Relaxed structures from a DFT study of these cases:
- a single Ni adatom on bare TiN(111), ending in Ti
- a 2-atom Ni cluster on bare TiN(111), ending in Ti
- a 3-atom Ni cluster on bare TiN(111), ending in Ti
- a 4-atom Ni cluster on bare TiN(111), ending in Ti
- a 5-atom Ni cluster on bare TiN(111), ending in Ti
- a 6-atom Ni cluster on bare TiN(111), ending in Ti

They can include metastable forms and reference structures, such as a clean host or a free molecule. Learned potentials proposed many of the starting structures, and made any amorphous part.

A slab (N36Ni5O12Ti48, net moment 6.9 μB), relaxed in r2SCAN+rVV10 with the first 48 atoms held:
101
Lattice="10.3475 0 0 -5.1737 8.9612 0 0 0 26.7" pbc="T T F"
O 1.725 0 2
O 6.898 0 2
O -0.862 1.494 2
O 4.311 1.494 2
O 1.725 2.987 2
O 6.898 2.987 2
O -0.862 4.481 2
O 4.311 4.481 2
O -3.449 5.974 2
O 1.725 5.974 2
O -0.862 7.468 2
O 4.311 7.468 2
Ti 3.449 0 2.95
Ti 8.623 0 2.95
Ti 0.862 1.494 2.95
Ti 6.036 1.494 2.95
Ti -1.725 2.987 2.95
Ti 3.449 2.987 2.95
Ti 0.862 4.481 2.95
Ti 6.036 4.481 2.95
Ti -1.725 5.974 2.95
Ti 3.449 5.974 2.95
Ti -4.312 7.468 2.95
Ti 0.862 7.468 2.95
N 0 0 4.17
N 5.174 0 4.17
N 2.587 1.494 4.17
N 7.761 1.494 4.17
N 0 2.987 4.17
N 5.174 2.987 4.17
N -2.587 4.481 4.17
N 2.587 4.481 4.17
N 0 5.974 4.17
N 5.174 5.974 4.17
N -2.587 7.468 4.17
N 2.587 7.468 4.17
Ti 1.725 0 5.389
Ti 6.898 0 5.389
Ti -0.862 1.494 5.389
Ti 4.311 1.494 5.389
Ti 1.725 2.987 5.389
Ti 6.898 2.987 5.389
Ti -0.862 4.481 5.389
Ti 4.311 4.481 5.389
Ti -3.449 5.974 5.389
Ti 1.725 5.974 5.389
Ti -0.862 7.468 5.389
Ti 4.311 7.468 5.389
N 8.628 0.003 6.63
N 0.858 1.494 6.619
N 6.039 1.484 6.624
N 3.449 2.987 6.611
N 8.609 2.985 6.625
N 0.849 4.481 6.615
N 6.037 4.485 6.619
N -1.729 5.971 6.63
N 3.456 5.986 6.616
N -4.303 7.478 6.626
N 0.866 7.462 6.627
N -1.718 8.953 6.624
Ti 2.589 1.478 7.833
Ti 5.186 2.978 7.833
Ti 2.575 4.502 7.808
Ti 0.012 0.007 7.871
Ti 7.755 1.487 7.877
Ti -0.024 2.985 7.855
Ti 7.748 4.474 7.872
Ti -0.01 5.973 7.866
Ti 5.188 5.994 7.856
Ti -2.579 7.47 7.878
Ti 2.594 7.476 7.866
Ti 0.009 8.946 7.869
N 1.708 2.988 9.024
N 4.319 4.495 9.024
N 4.321 1.477 9.055
N 9.474 1.496 9.096
N 6.902 2.973 9.094
N -0.873 4.48 9.085
N -3.446 5.985 9.097
N 1.717 5.988 9.06
N -0.862 7.462 9.102
N 4.318 7.477 9.086
N -3.439 8.951 9.095
N 1.73 8.958 9.102
Ti 3.43 0.043 10.231
Ti 8.633 -0.001 10.221
Ti 0.889 1.528 10.229
Ti 6.008 1.531 10.23
Ti -1.689 2.995 10.246
Ti 3.447 2.99 10.165
Ti 0.889 4.458 10.21
Ti 5.994 4.473 10.229
Ti 3.455 5.94 10.211
Ti -1.728 5.965 10.221
Ti 6.012 7.441 10.247
Ti 0.868 7.459 10.212
Ni 2.629 1.808 12.001
Ni 0.476 3.043 11.995
Ni 4.88 3.103 12
Ni 2.684 4.314 12.026
Ni 4.888 5.585 11.995

A slab (N36Ni5O12Ti48, net moment 2.3 μB), relaxed in RPBE with the first 48 atoms held:
101
Lattice="10.3475 0 0 -5.1737 8.9612 0 0 0 26.7" pbc="T T F"
O 1.725 0 2
O 6.898 0 2
O -0.862 1.494 2
O 4.311 1.494 2
O 1.725 2.987 2
O 6.898 2.987 2
O -0.862 4.481 2
O 4.311 4.481 2
O -3.449 5.974 2
O 1.725 5.974 2
O -0.862 7.468 2
O 4.311 7.468 2
Ti 3.449 0 2.95
Ti 8.623 0 2.95
Ti 0.862 1.494 2.95
Ti 6.036 1.494 2.95
Ti -1.725 2.987 2.95
Ti 3.449 2.987 2.95
Ti 0.862 4.481 2.95
Ti 6.036 4.481 2.95
Ti -1.725 5.974 2.95
Ti 3.449 5.974 2.95
Ti -4.312 7.468 2.95
Ti 0.862 7.468 2.95
N 0 0 4.17
N 5.174 0 4.17
N 2.587 1.494 4.17
N 7.761 1.494 4.17
N 0 2.987 4.17
N 5.174 2.987 4.17
N -2.587 4.481 4.17
N 2.587 4.481 4.17
N 0 5.974 4.17
N 5.174 5.974 4.17
N -2.587 7.468 4.17
N 2.587 7.468 4.17
Ti 1.725 0 5.389
Ti 6.898 0 5.389
Ti -0.862 1.494 5.389
Ti 4.311 1.494 5.389
Ti 1.725 2.987 5.389
Ti 6.898 2.987 5.389
Ti -0.862 4.481 5.389
Ti 4.311 4.481 5.389
Ti -3.449 5.974 5.389
Ti 1.725 5.974 5.389
Ti -0.862 7.468 5.389
Ti 4.311 7.468 5.389
N 3.45 2.986 6.648
N 8.628 0.003 6.665
N 0.859 1.494 6.655
N 6.037 1.484 6.661
N 8.611 2.984 6.662
N 0.852 4.481 6.651
N 6.037 4.485 6.656
N -1.729 5.972 6.664
N 3.454 5.984 6.651
N -4.303 7.477 6.663
N 0.865 7.464 6.663
N -1.717 8.956 6.661
Ti 0.012 0.008 7.925
Ti 2.587 1.482 7.898
Ti 7.754 1.485 7.932
Ti -0.02 2.985 7.913
Ti 5.184 2.981 7.898
Ti 2.577 4.497 7.871
Ti 7.747 4.475 7.925
Ti -0.009 5.973 7.922
Ti 5.186 5.991 7.914
Ti -2.576 7.469 7.932
Ti 2.593 7.476 7.923
Ti 0.009 8.946 7.927
N 4.321 1.477 9.14
N 1.709 2.988 9.106
N 4.319 4.494 9.106
N 1.715 5.989 9.143
N 9.474 1.493 9.17
N 6.899 2.973 9.174
N -0.877 4.482 9.163
N -3.442 5.984 9.171
N -0.86 7.459 9.186
N 4.317 7.481 9.164
N -3.436 8.952 9.174
N 1.732 8.955 9.186
Ti 3.433 0.037 10.33
Ti 8.633 0.003 10.313
Ti 0.884 1.526 10.328
Ti 6.013 1.527 10.33
Ti -1.691 2.988 10.333
Ti 3.446 2.993 10.274
Ti 0.885 4.457 10.309
Ti 5.996 4.479 10.329
Ti 3.458 5.943 10.308
Ti -1.728 5.967 10.31
Ti 6.018 7.439 10.334
Ti 0.867 7.46 10.299
Ni 2.617 1.777 12.164
Ni 0.382 3.036 12.155
Ni 4.91 3.094 12.164
Ni 2.651 4.351 12.188
Ni 4.919 5.651 12.159

A slab (N36Ni5O12Ti48, net moment 7.7 μB), relaxed in r2SCAN+rVV10 with the first 48 atoms held:
101
Lattice="10.3475 0 0 -5.1737 8.9612 0 0 0 26.7" pbc="T T F"
O 1.725 0 2
O 6.898 0 2
O -0.862 1.494 2
O 4.311 1.494 2
O 1.725 2.987 2
O 6.898 2.987 2
O -0.862 4.481 2
O 4.311 4.481 2
O -3.449 5.974 2
O 1.725 5.974 2
O -0.862 7.468 2
O 4.311 7.468 2
Ti 3.449 0 2.95
Ti 8.623 0 2.95
Ti 0.862 1.494 2.95
Ti 6.036 1.494 2.95
Ti -1.725 2.987 2.95
Ti 3.449 2.987 2.95
Ti 0.862 4.481 2.95
Ti 6.036 4.481 2.95
Ti -1.725 5.974 2.95
Ti 3.449 5.974 2.95
Ti -4.312 7.468 2.95
Ti 0.862 7.468 2.95
N 0 0 4.17
N 5.174 0 4.17
N 2.587 1.494 4.17
N 7.761 1.494 4.17
N 0 2.987 4.17
N 5.174 2.987 4.17
N -2.587 4.481 4.17
N 2.587 4.481 4.17
N 0 5.974 4.17
N 5.174 5.974 4.17
N -2.587 7.468 4.17
N 2.587 7.468 4.17
Ti 1.725 0 5.389
Ti 6.898 0 5.389
Ti -0.862 1.494 5.389
Ti 4.311 1.494 5.389
Ti 1.725 2.987 5.389
Ti 6.898 2.987 5.389
Ti -0.862 4.481 5.389
Ti 4.311 4.481 5.389
Ti -3.449 5.974 5.389
Ti 1.725 5.974 5.389
Ti -0.862 7.468 5.389
Ti 4.311 7.468 5.389
N 3.452 -0.001 6.627
N 0.86 1.496 6.627
N 6.04 1.483 6.62
N 3.449 2.986 6.613
N 8.614 2.986 6.625
N 0.851 4.478 6.62
N 6.037 4.487 6.615
N -1.732 5.979 6.628
N 3.454 5.978 6.615
N -4.303 7.482 6.629
N 0.866 7.459 6.625
N 3.457 8.957 6.628
Ti 5.183 2.98 7.827
Ti 2.576 4.486 7.827
Ti 0.01 0.012 7.882
Ti 2.585 1.491 7.854
Ti 7.763 1.475 7.861
Ti -0.023 2.983 7.863
Ti -2.589 4.484 7.858
Ti -0.017 5.968 7.861
Ti 5.187 5.997 7.857
Ti -2.582 7.482 7.882
Ti 2.591 7.467 7.858
Ti 0.008 8.94 7.863
N 4.321 4.496 9.03
N 1.729 0.007 9.114
N 4.32 1.485 9.053
N 9.483 1.494 9.101
N 1.713 2.99 9.053
N 6.904 2.971 9.058
N -0.881 4.479 9.085
N -3.445 5.988 9.088
N 1.708 5.971 9.058
N -0.861 7.466 9.102
N 4.321 7.479 9.088
N 1.732 8.944 9.085
Ti 3.438 0.063 10.248
Ti 0.923 1.515 10.248
Ti 6.02 1.524 10.198
Ti 3.458 3.003 10.225
Ti 8.609 2.988 10.21
Ti 0.897 4.482 10.198
Ti 6.004 4.472 10.217
Ti 3.457 5.942 10.217
Ti -1.728 5.975 10.208
Ti 0.87 7.456 10.21
Ti 3.452 8.959 10.208
Ti 6.012 7.427 10.263
Ni 2.766 1.806 12.041
Ni 5.124 2.966 11.956
Ni 2.592 4.429 11.956
Ni 4.869 5.446 12.029
Ni 3.661 3.357 13.601

A slab (N36Ni5O12Ti48, net moment 3.1 μB), relaxed in RPBE with the first 48 atoms held:
101
Lattice="10.3475 0 0 -5.1737 8.9612 0 0 0 26.7" pbc="T T F"
O 1.725 0 2
O 6.898 0 2
O -0.862 1.494 2
O 4.311 1.494 2
O 1.725 2.987 2
O 6.898 2.987 2
O -0.862 4.481 2
O 4.311 4.481 2
O -3.449 5.974 2
O 1.725 5.974 2
O -0.862 7.468 2
O 4.311 7.468 2
Ti 3.449 0 2.95
Ti 8.623 0 2.95
Ti 0.862 1.494 2.95
Ti 6.036 1.494 2.95
Ti -1.725 2.987 2.95
Ti 3.449 2.987 2.95
Ti 0.862 4.481 2.95
Ti 6.036 4.481 2.95
Ti -1.725 5.974 2.95
Ti 3.449 5.974 2.95
Ti -4.312 7.468 2.95
Ti 0.862 7.468 2.95
N 0 0 4.17
N 5.174 0 4.17
N 2.587 1.494 4.17
N 7.761 1.494 4.17
N 0 2.987 4.17
N 5.174 2.987 4.17
N -2.587 4.481 4.17
N 2.587 4.481 4.17
N 0 5.974 4.17
N 5.174 5.974 4.17
N -2.587 7.468 4.17
N 2.587 7.468 4.17
Ti 1.725 0 5.389
Ti 6.898 0 5.389
Ti -0.862 1.494 5.389
Ti 4.311 1.494 5.389
Ti 1.725 2.987 5.389
Ti 6.898 2.987 5.389
Ti -0.862 4.481 5.389
Ti 4.311 4.481 5.389
Ti -3.449 5.974 5.389
Ti 1.725 5.974 5.389
Ti -0.862 7.468 5.389
Ti 4.311 7.468 5.389
N 3.447 2.984 6.649
N 3.454 0 6.662
N 0.86 1.498 6.662
N 6.038 1.484 6.656
N 8.614 2.985 6.661
N 0.853 4.478 6.656
N 6.038 4.486 6.651
N -1.731 5.979 6.662
N 3.453 5.978 6.651
N -4.304 7.481 6.663
N 0.864 7.459 6.661
N 3.456 8.958 6.662
Ti 0.008 0.014 7.935
Ti 2.586 1.492 7.916
Ti 7.762 1.475 7.918
Ti -0.022 2.983 7.921
Ti 5.182 2.982 7.888
Ti -2.589 4.485 7.913
Ti 2.579 4.485 7.889
Ti -0.017 5.966 7.918
Ti 5.187 5.997 7.914
Ti -2.579 7.482 7.935
Ti 2.592 7.468 7.913
Ti 0.007 8.94 7.922
N 4.319 1.483 9.136
N 1.712 2.988 9.136
N 6.906 2.972 9.139
N 4.321 4.496 9.109
N 1.708 5.974 9.139
N 1.73 0.01 9.191
N 9.477 1.494 9.182
N -0.883 4.479 9.169
N -3.442 5.991 9.165
N -0.858 7.461 9.183
N 4.322 7.483 9.165
N 1.734 8.942 9.169
Ti 3.442 0.054 10.348
Ti 0.913 1.514 10.348
Ti 6.02 1.522 10.3
Ti 3.459 3.005 10.328
Ti 8.602 2.985 10.298
Ti 0.895 4.481 10.3
Ti 6.002 4.478 10.309
Ti 3.464 5.943 10.308
Ti -1.73 5.977 10.296
Ti 0.871 7.449 10.298
Ti 6.019 7.439 10.35
Ti 3.454 8.957 10.296
Ni 5.142 2.98 12.13
Ni 2.596 4.45 12.13
Ni 2.745 1.769 12.193
Ni 4.92 5.535 12.193
Ni 3.637 3.313 13.853

A slab (N36Ni6O12Ti48), relaxed in PBEsol with the first 48 atoms held:
102
Lattice="10.3475 0 0 -5.1737 8.9612 0 0 0 26.7" pbc="T T F"
O 1.725 0 2
O 6.898 0 2
O -0.862 1.494 2
O 4.311 1.494 2
O 1.725 2.987 2
O 6.898 2.987 2
O -0.862 4.481 2
O 4.311 4.481 2
O -3.449 5.974 2
O 1.725 5.974 2
O -0.862 7.468 2
O 4.311 7.468 2
Ti 3.449 0 2.95
Ti 8.623 0 2.95
Ti 0.862 1.494 2.95
Ti 6.036 1.494 2.95
Ti -1.725 2.987 2.95
Ti 3.449 2.987 2.95
Ti 0.862 4.481 2.95
Ti 6.036 4.481 2.95
Ti -1.725 5.974 2.95
Ti 3.449 5.974 2.95
Ti -4.312 7.468 2.95
Ti 0.862 7.468 2.95
N 0 0 4.17
N 5.174 0 4.17
N 2.587 1.494 4.17
N 7.761 1.494 4.17
N 0 2.987 4.17
N 5.174 2.987 4.17
N -2.587 4.481 4.17
N 2.587 4.481 4.17
N 0 5.974 4.17
N 5.174 5.974 4.17
N -2.587 7.468 4.17
N 2.587 7.468 4.17
Ti 1.725 0 5.389
Ti 6.898 0 5.389
Ti -0.862 1.494 5.389
Ti 4.311 1.494 5.389
Ti 1.725 2.987 5.389
Ti 6.898 2.987 5.389
Ti -0.862 4.481 5.389
Ti 4.311 4.481 5.389
Ti -3.449 5.974 5.389
Ti 1.725 5.974 5.389
Ti -0.862 7.468 5.389
Ti 4.311 7.468 5.389
N 3.437 0.001 6.606
N 0.851 1.494 6.617
N 6.036 1.494 6.599
N -1.719 2.998 6.607
N 3.437 2.987 6.607
N 0.862 4.481 6.619
N 6.043 4.491 6.607
N -1.719 5.985 6.617
N 3.455 5.964 6.617
N -4.311 7.468 6.619
N 0.869 7.458 6.606
N 3.455 8.951 6.606
Ti 2.562 1.494 7.84
Ti 7.782 1.494 7.798
Ti 5.163 3.006 7.798
Ti -2.574 4.502 7.841
Ti 2.599 7.447 7.839
Ti -0.011 8.943 7.797
Ti 10.343 -0.001 7.851
Ti -0.004 2.988 7.851
Ti 2.588 4.476 7.851
Ti 0.003 5.978 7.851
Ti 5.177 5.971 7.851
Ti -2.586 7.472 7.851
N 4.297 1.494 8.993
N 6.906 3 8.993
N 1.732 8.949 8.993
N -0.844 1.494 9.066
N 1.715 2.992 9.075
N -0.853 4.487 9.076
N 4.302 4.497 9.065
N -3.448 5.986 9.075
N 1.726 5.963 9.075
N -0.872 7.452 9.066
N 4.321 7.462 9.075
N -3.46 8.956 9.075
Ti 6.036 1.494 10.11
Ti 3.483 0.032 10.171
Ti 8.579 0.015 10.17
Ti 0.916 1.494 10.192
Ti 3.485 2.957 10.171
Ti 8.578 2.973 10.171
Ti 6.046 4.435 10.17
Ti 0.863 4.481 10.165
Ti -1.751 5.93 10.192
Ti 3.423 6.02 10.191
Ti -4.311 7.468 10.166
Ti 0.873 7.514 10.17
Ni 5.31 0.237 11.978
Ni 3.153 1.487 11.966
Ni 7.477 1.488 11.978
Ni 5.306 2.739 11.978
Ni 7.468 3.977 11.968
Ni 2.298 7.96 11.966

A slab (N36Ni6O12Ti48), relaxed in PBEsol with the first 48 atoms held:
102
Lattice="10.3475 0 0 -5.1737 8.9612 0 0 0 26.7" pbc="T T F"
O 1.725 0 2
O 6.898 0 2
O -0.862 1.494 2
O 4.311 1.494 2
O 1.725 2.987 2
O 6.898 2.987 2
O -0.862 4.481 2
O 4.311 4.481 2
O -3.449 5.974 2
O 1.725 5.974 2
O -0.862 7.468 2
O 4.311 7.468 2
Ti 3.449 0 2.95
Ti 8.623 0 2.95
Ti 0.862 1.494 2.95
Ti 6.036 1.494 2.95
Ti -1.725 2.987 2.95
Ti 3.449 2.987 2.95
Ti 0.862 4.481 2.95
Ti 6.036 4.481 2.95
Ti -1.725 5.974 2.95
Ti 3.449 5.974 2.95
Ti -4.312 7.468 2.95
Ti 0.862 7.468 2.95
N 0 0 4.17
N 5.174 0 4.17
N 2.587 1.494 4.17
N 7.761 1.494 4.17
N 0 2.987 4.17
N 5.174 2.987 4.17
N -2.587 4.481 4.17
N 2.587 4.481 4.17
N 0 5.974 4.17
N 5.174 5.974 4.17
N -2.587 7.468 4.17
N 2.587 7.468 4.17
Ti 1.725 0 5.389
Ti 6.898 0 5.389
Ti -0.862 1.494 5.389
Ti 4.311 1.494 5.389
Ti 1.725 2.987 5.389
Ti 6.898 2.987 5.389
Ti -0.862 4.481 5.389
Ti 4.311 4.481 5.389
Ti -3.449 5.974 5.389
Ti 1.725 5.974 5.389
Ti -0.862 7.468 5.389
Ti 4.311 7.468 5.389
N 8.609 0 6.6
N 0.864 1.496 6.597
N 6.021 1.498 6.616
N 3.45 2.999 6.613
N 8.618 2.986 6.606
N 0.872 4.488 6.613
N 6.043 4.476 6.617
N -1.713 5.963 6.616
N 3.453 5.981 6.614
N -4.304 7.456 6.6
N 0.855 7.472 6.617
N -1.723 8.956 6.606
Ti 5.162 0.008 7.848
Ti 2.602 1.499 7.811
Ti 7.734 1.498 7.836
Ti -0.003 3.003 7.812
Ti -2.575 4.474 7.848
Ti 5.182 5.961 7.834
Ti -2.57 7.447 7.837
Ti 2.572 7.468 7.834
Ti 5.163 8.943 7.787
Ti 5.164 2.998 7.859
Ti 2.598 4.501 7.852
Ti 0.015 5.971 7.859
N 9.469 1.492 8.987
N 1.733 3.002 9.025
N 4.301 7.451 9.026
N -3.442 8.946 8.987
N 4.316 1.508 9.075
N 6.889 2.992 9.073
N -0.852 4.492 9.075
N 4.317 4.488 9.093
N 1.728 5.982 9.093
N 6.906 5.956 9.062
N -0.853 7.462 9.073
N 1.704 8.959 9.061
Ti 8.653 0.025 10.149
Ti 0.855 1.481 10.129
Ti 3.458 5.989 10.138
Ti -4.305 7.507 10.15
Ti 3.39 0.013 10.183
Ti 6.091 1.496 10.197
Ti -1.685 2.942 10.183
Ti 3.411 2.93 10.189
Ti 0.833 4.418 10.19
Ti 6.045 4.481 10.156
Ti -1.75 6.023 10.197
Ti 0.858 7.476 10.156
Ni 0.044 0.081 11.928
Ni 2.287 1.456 11.969
Ni 8.322 1.456 11.982
Ni 0.114 2.701 11.972
Ni -2.904 7.943 11.986
Ni 0.756 1.293 13.67

A slab (N36Ni6O12Ti48, net moment 4.8 μB), relaxed in r2SCAN+rVV10 with the first 48 atoms held:
102
Lattice="10.3475 0 0 -5.1737 8.9612 0 0 0 26.7" pbc="T T F"
O 1.725 0 2
O 6.898 0 2
O -0.862 1.494 2
O 4.311 1.494 2
O 1.725 2.987 2
O 6.898 2.987 2
O -0.862 4.481 2
O 4.311 4.481 2
O -3.449 5.974 2
O 1.725 5.974 2
O -0.862 7.468 2
O 4.311 7.468 2
Ti 3.449 0 2.95
Ti 8.623 0 2.95
Ti 0.862 1.494 2.95
Ti 6.036 1.494 2.95
Ti -1.725 2.987 2.95
Ti 3.449 2.987 2.95
Ti 0.862 4.481 2.95
Ti 6.036 4.481 2.95
Ti -1.725 5.974 2.95
Ti 3.449 5.974 2.95
Ti -4.312 7.468 2.95
Ti 0.862 7.468 2.95
N 0 0 4.17
N 5.174 0 4.17
N 2.587 1.494 4.17
N 7.761 1.494 4.17
N 0 2.987 4.17
N 5.174 2.987 4.17
N -2.587 4.481 4.17
N 2.587 4.481 4.17
N 0 5.974 4.17
N 5.174 5.974 4.17
N -2.587 7.468 4.17
N 2.587 7.468 4.17
Ti 1.725 0 5.389
Ti 6.898 0 5.389
Ti -0.862 1.494 5.389
Ti 4.311 1.494 5.389
Ti 1.725 2.987 5.389
Ti 6.898 2.987 5.389
Ti -0.862 4.481 5.389
Ti 4.311 4.481 5.389
Ti -3.449 5.974 5.389
Ti 1.725 5.974 5.389
Ti -0.862 7.468 5.389
Ti 4.311 7.468 5.389
N 3.439 -0.001 6.618
N 0.853 1.494 6.626
N 6.036 1.494 6.612
N -1.719 2.996 6.619
N 3.439 2.988 6.619
N 0.863 4.481 6.631
N 6.041 4.49 6.619
N -1.72 5.982 6.626
N 3.454 5.966 6.626
N -4.311 7.468 6.631
N 0.867 7.458 6.618
N 3.455 8.953 6.618
Ti 7.78 1.494 7.82
Ti 5.164 3.004 7.82
Ti -0.01 8.944 7.819
Ti 10.344 0.001 7.873
Ti 2.567 1.494 7.861
Ti -0.003 2.987 7.873
Ti -2.577 4.498 7.862
Ti 2.589 4.478 7.873
Ti 0.001 5.977 7.872
Ti 5.174 5.971 7.873
Ti -2.585 7.469 7.873
Ti 2.597 7.451 7.86
N 4.298 1.494 9.027
N 6.905 2.999 9.027
N 1.731 8.95 9.026
N -0.844 1.494 9.087
N 1.717 2.99 9.095
N -0.856 4.486 9.095
N 4.302 4.496 9.089
N -3.448 5.982 9.096
N 1.726 5.966 9.094
N -0.87 7.452 9.087
N 4.318 7.463 9.094
N -3.457 8.958 9.094
Ti 3.481 0.023 10.221
Ti 8.586 0.015 10.221
Ti 0.905 1.494 10.245
Ti 6.036 1.493 10.162
Ti 3.481 2.962 10.223
Ti 8.586 2.972 10.222
Ti 6.041 4.441 10.223
Ti 0.863 4.481 10.224
Ti -1.746 5.938 10.245
Ti 3.428 6.011 10.245
Ti -4.311 7.469 10.225
Ti 0.867 7.507 10.22
Ni 5.312 0.236 12.029
Ni 3.149 1.486 12.004
Ni 7.48 1.487 12.029
Ni 5.309 2.74 12.03
Ni 7.472 3.982 12.008
Ni 2.304 7.952 12.002

A slab (N36Ni6O12Ti48), relaxed in RPBE with the first 48 atoms held:
102
Lattice="10.3475 0 0 -5.1737 8.9612 0 0 0 26.7" pbc="T T F"
O 1.725 0 2
O 6.898 0 2
O -0.862 1.494 2
O 4.311 1.494 2
O 1.725 2.987 2
O 6.898 2.987 2
O -0.862 4.481 2
O 4.311 4.481 2
O -3.449 5.974 2
O 1.725 5.974 2
O -0.862 7.468 2
O 4.311 7.468 2
Ti 3.449 0 2.95
Ti 8.623 0 2.95
Ti 0.862 1.494 2.95
Ti 6.036 1.494 2.95
Ti -1.725 2.987 2.95
Ti 3.449 2.987 2.95
Ti 0.862 4.481 2.95
Ti 6.036 4.481 2.95
Ti -1.725 5.974 2.95
Ti 3.449 5.974 2.95
Ti -4.312 7.468 2.95
Ti 0.862 7.468 2.95
N 0 0 4.17
N 5.174 0 4.17
N 2.587 1.494 4.17
N 7.761 1.494 4.17
N 0 2.987 4.17
N 5.174 2.987 4.17
N -2.587 4.481 4.17
N 2.587 4.481 4.17
N 0 5.974 4.17
N 5.174 5.974 4.17
N -2.587 7.468 4.17
N 2.587 7.468 4.17
Ti 1.725 0 5.389
Ti 6.898 0 5.389
Ti -0.862 1.494 5.389
Ti 4.311 1.494 5.389
Ti 1.725 2.987 5.389
Ti 6.898 2.987 5.389
Ti -0.862 4.481 5.389
Ti 4.311 4.481 5.389
Ti -3.449 5.974 5.389
Ti 1.725 5.974 5.389
Ti -0.862 7.468 5.389
Ti 4.311 7.468 5.389
N 6.036 1.494 6.65
N 3.441 0.001 6.654
N 0.853 1.494 6.663
N -1.721 2.995 6.655
N 3.441 2.987 6.655
N 0.863 4.481 6.665
N 6.041 4.488 6.655
N -1.72 5.982 6.663
N 3.454 5.966 6.663
N -4.312 7.468 6.665
N 0.867 7.461 6.655
N 3.453 8.953 6.655
Ti 10.343 0 7.928
Ti 2.567 1.494 7.919
Ti 7.777 1.494 7.885
Ti -0.004 2.988 7.928
Ti 5.166 3.001 7.885
Ti -2.577 4.497 7.92
Ti 2.589 4.477 7.928
Ti 0.002 5.977 7.927
Ti 5.177 5.971 7.929
Ti -2.586 7.471 7.927
Ti 2.596 7.451 7.919
Ti -0.008 8.948 7.884
N 4.299 1.494 9.11
N 6.905 2.998 9.11
N 1.731 8.95 9.11
N -0.849 1.494 9.164
N 1.713 2.991 9.174
N -0.853 4.489 9.174
N 4.305 4.493 9.164
N -3.446 5.986 9.174
N 1.728 5.962 9.173
N -0.869 7.456 9.163
N 4.321 7.459 9.174
N -3.461 8.958 9.172
Ti 3.474 0.024 10.318
Ti 8.59 0.01 10.319
Ti 0.9 1.493 10.335
Ti 6.036 1.493 10.28
Ti 3.474 2.963 10.32
Ti 8.589 2.977 10.32
Ti 6.044 4.447 10.32
Ti 0.863 4.481 10.318
Ti -1.743 5.942 10.336
Ti 3.431 6.007 10.336
Ti -4.31 7.469 10.318
Ti 0.87 7.501 10.318
Ni 5.288 0.203 12.194
Ni 3.059 1.488 12.165
Ni 7.524 1.492 12.195
Ni 5.286 2.78 12.195
Ni 7.515 4.057 12.169
Ni 2.347 7.88 12.166

A slab (N36Ni6O12Ti48, net moment 6.9 μB), relaxed in r2SCAN+rVV10 with the first 48 atoms held:
102
Lattice="10.3475 0 0 -5.1737 8.9612 0 0 0 26.7" pbc="T T F"
O 1.725 0 2
O 6.898 0 2
O -0.862 1.494 2
O 4.311 1.494 2
O 1.725 2.987 2
O 6.898 2.987 2
O -0.862 4.481 2
O 4.311 4.481 2
O -3.449 5.974 2
O 1.725 5.974 2
O -0.862 7.468 2
O 4.311 7.468 2
Ti 3.449 0 2.95
Ti 8.623 0 2.95
Ti 0.862 1.494 2.95
Ti 6.036 1.494 2.95
Ti -1.725 2.987 2.95
Ti 3.449 2.987 2.95
Ti 0.862 4.481 2.95
Ti 6.036 4.481 2.95
Ti -1.725 5.974 2.95
Ti 3.449 5.974 2.95
Ti -4.312 7.468 2.95
Ti 0.862 7.468 2.95
N 0 0 4.17
N 5.174 0 4.17
N 2.587 1.494 4.17
N 7.761 1.494 4.17
N 0 2.987 4.17
N 5.174 2.987 4.17
N -2.587 4.481 4.17
N 2.587 4.481 4.17
N 0 5.974 4.17
N 5.174 5.974 4.17
N -2.587 7.468 4.17
N 2.587 7.468 4.17
Ti 1.725 0 5.389
Ti 6.898 0 5.389
Ti -0.862 1.494 5.389
Ti 4.311 1.494 5.389
Ti 1.725 2.987 5.389
Ti 6.898 2.987 5.389
Ti -0.862 4.481 5.389
Ti 4.311 4.481 5.389
Ti -3.449 5.974 5.389
Ti 1.725 5.974 5.389
Ti -0.862 7.468 5.389
Ti 4.311 7.468 5.389
N 8.612 0.001 6.612
N 0.863 1.495 6.61
N 6.022 1.496 6.624
N 3.452 2.996 6.623
N 8.62 2.986 6.618
N 0.869 4.487 6.623
N 6.043 4.477 6.627
N -1.716 5.963 6.624
N 3.453 5.98 6.625
N -4.305 7.458 6.612
N 0.856 7.472 6.627
N -1.725 8.958 6.618
Ti 2.595 1.505 7.834
Ti 0.006 2.999 7.834
Ti 5.165 8.946 7.81
Ti 5.165 0.011 7.866
Ti 7.734 1.495 7.854
Ti 5.171 2.992 7.873
Ti -2.574 4.479 7.866
Ti 2.596 4.497 7.865
Ti 0.005 5.974 7.873
Ti 5.18 5.963 7.856
Ti -2.572 7.445 7.854
Ti 2.573 7.468 7.856
N 9.472 1.493 9.022
N 4.304 7.455 9.044
N -3.443 8.949 9.022
N 4.314 1.509 9.091
N 1.733 3.002 9.056
N 6.891 2.987 9.091
N -0.85 4.491 9.091
N 4.318 4.484 9.098
N 1.725 5.981 9.098
N 6.905 5.96 9.08
N -0.858 7.461 9.091
N 1.709 8.96 9.08
Ti 3.4 0.009 10.232
Ti 8.649 0.018 10.197
Ti 0.859 1.489 10.211
Ti -1.693 2.949 10.232
Ti 3.422 2.944 10.224
Ti 0.838 4.436 10.224
Ti 6.043 4.481 10.214
Ti 3.46 5.993 10.206
Ti -4.31 7.5 10.198
Ti 0.859 7.474 10.214
Ti 6.08 1.482 10.253
Ti -1.757 6.007 10.254
Ni 0.039 0.069 11.988
Ni 2.319 1.437 12.014
Ni 8.274 1.451 11.997
Ni 0.083 2.724 12.015
Ni -2.882 7.895 11.998
Ni 0.76 1.312 13.703
